Relaxed surfaces of LaPb7 (Fm-3m)

Miller indices refer to the conventional cell with roughly a = 9.9 Å. A slab's termination, or an adsorbate's site, needn't be the most stable one. Unless it was free, the lattice is the bulk crystal's, which may come from another functional.

A (111) slab (2 La and 14 Pb atoms), relaxed in RPBE with the first 8 atoms held:
16
Lattice="7.1802 0 0 -3.5901 6.2183 0 0 0 24.434" pbc="T T F"
La 0 0 10.751
Pb 3.59 0 10.751
Pb -1.795 3.109 10.751
Pb 1.795 3.109 10.751
Pb 0 2.073 13.683
Pb 3.59 2.073 13.683
Pb -1.795 5.182 13.683
Pb 1.795 5.182 13.683
Pb 1.915 1.105 7.897
Pb 5.266 1.105 7.897
Pb 3.59 4.007 7.897
Pb 0 4.146 7.98
La 0 4.146 16.362
Pb 1.894 1.093 16.569
Pb 5.287 1.093 16.569
Pb 3.59 4.032 16.569

A (111) slab (2 La and 14 Pb atoms), relaxed in RPBE with the first 8 atoms held:
16
Lattice="7.1802 0 0 -3.5901 6.2183 0 0 0 24.434" pbc="T T F"
Pb 1.915 1.105 6.647
Pb 5.266 1.105 6.647
Pb 3.59 4.007 6.647
Pb 0 4.146 6.73
La 0 0 9.501
Pb 3.59 0 9.501
Pb -1.795 3.109 9.501
Pb 1.795 3.109 9.501
Pb 0 1.981 12.421
Pb -1.875 5.228 12.421
Pb 1.875 5.228 12.421
Pb 3.59 2.073 12.748
La 0 4.146 15.031
Pb 1.854 1.07 15.435
Pb 5.326 1.07 15.435
Pb 3.59 4.078 15.435

A (111) slab (2 La and 14 Pb atoms), relaxed in RPBE with the first 8 atoms held:
16
Lattice="7.1802 0 0 -3.5901 6.2183 0 0 0 24.434" pbc="T T F"
Pb 1.894 1.093 6.615
Pb 5.287 1.093 6.615
Pb 3.59 4.032 6.615
La 0 4.146 6.822
Pb 0 2.073 9.501
Pb 3.59 2.073 9.501
Pb -1.795 5.182 9.501
Pb 1.795 5.182 9.501
La 0 0 12.274
Pb -1.769 3.124 12.644
Pb 1.769 3.124 12.644
Pb 0 6.188 12.644
Pb 1.858 1.073 15.373
Pb 5.322 1.073 15.373
Pb 0 4.146 15.433
Pb 3.59 4.073 15.373

A (111) slab with H added as an adsorbate (1 H, 2 La and 14 Pb atoms), relaxed in RPBE with the first 8 atoms held:
17
Lattice="7.1802 0 0 -3.5901 6.2183 0 0 0 24.434" pbc="T T F"
Pb 1.894 1.093 6.615
Pb 5.287 1.093 6.615
Pb 3.59 4.032 6.615
La 0 4.146 6.822
Pb 0 2.073 9.501
Pb 3.59 2.073 9.501
Pb -1.795 5.182 9.501
Pb 1.795 5.182 9.501
La 7.003 0.1 12.362
Pb 1.787 3.113 12.596
Pb -1.796 3.245 12.562
Pb -0.123 6.14 12.556
H 5.639 0.882 14.008
Pb 1.952 1.033 15.35
Pb 0.187 4.017 15.377
Pb 3.661 3.987 15.355
Pb 5.481 0.969 15.948

A (111) slab with H added as an adsorbate (1 H, 2 La and 14 Pb atoms), relaxed in RPBE with the first 8 atoms held:
17
Lattice="7.1802 0 0 -3.5901 6.2183 0 0 0 24.434" pbc="T T F"
Pb 1.915 1.105 6.647
Pb 5.266 1.105 6.647
Pb 3.59 4.007 6.647
Pb 0 4.146 6.73
La 0 0 9.501
Pb 3.59 0 9.501
Pb -1.795 3.109 9.501
Pb 1.795 3.109 9.501
Pb 1.8 5.343 12.442
Pb -0.07 1.987 12.458
Pb -1.815 5.302 12.478
Pb 3.416 2.331 12.82
La 0.243 4.011 15.204
Pb 1.852 0.855 15.4
Pb 5.49 0.996 15.352
Pb 3.709 4.155 15.61
H 1.894 3.697 16.736

A (111) slab with H added as an adsorbate (1 H, 2 La and 14 Pb atoms), relaxed in RPBE with the first 8 atoms held:
17
Lattice="7.1802 0 0 -3.5901 6.2183 0 0 0 24.434" pbc="T T F"
Pb 1.915 1.105 6.647
Pb 5.266 1.105 6.647
Pb 3.59 4.007 6.647
Pb 0 4.146 6.73
La 0 0 9.501
Pb 3.59 0 9.501
Pb -1.795 3.109 9.501
Pb 1.795 3.109 9.501
Pb -1.926 5.117 12.43
Pb 1.926 5.117 12.43
Pb 0 1.981 12.486
Pb 3.59 1.763 12.846
La 0 4.491 15.188
Pb 3.59 4.268 15.355
Pb 1.692 1.199 15.521
Pb 5.489 1.199 15.521
H 3.59 0.092 16.568

A (111) slab with CO added as an adsorbate (1 C, 2 La, 1 O and 14 Pb atoms), relaxed in RPBE with the first 8 atoms held:
18
Lattice="7.1802 0 0 -3.5901 6.2183 0 0 0 24.434" pbc="T T F"
Pb 1.915 1.105 6.647
Pb 5.266 1.105 6.647
Pb 3.59 4.007 6.647
Pb 0 4.146 6.73
La 0 0 9.501
Pb 3.59 0 9.501
Pb -1.795 3.109 9.501
Pb 1.795 3.109 9.501
Pb 0.026 1.997 12.427
Pb -1.853 5.298 12.477
Pb 1.884 5.285 12.474
Pb 3.62 2.174 12.762
La 0.016 4.167 15.115
Pb 1.814 1.044 15.418
Pb 5.415 1.034 15.413
Pb 3.599 4.224 15.459
C 0.25 5.003 17.648
O 0.341 5.328 18.751

A (111) slab with CO added as an adsorbate (1 C, 2 La, 1 O and 14 Pb atoms), relaxed in RPBE with the first 8 atoms held:
18
Lattice="7.1802 0 0 -3.5901 6.2183 0 0 0 24.434" pbc="T T F"
Pb 1.894 1.093 6.615
Pb 5.287 1.093 6.615
Pb 3.59 4.032 6.615
La 0 4.146 6.822
Pb 0 2.073 9.501
Pb 3.59 2.073 9.501
Pb -1.795 5.182 9.501
Pb 1.795 5.182 9.501
La 7.179 0 12.252
Pb -1.77 3.124 12.675
Pb 1.773 3.122 12.676
Pb 0 6.193 12.675
Pb 1.849 1.068 15.397
Pb 5.335 1.068 15.394
Pb 3.592 4.086 15.394
Pb 0.004 4.147 15.477
C 3.476 6.156 19.986
O 2.658 5.786 20.688
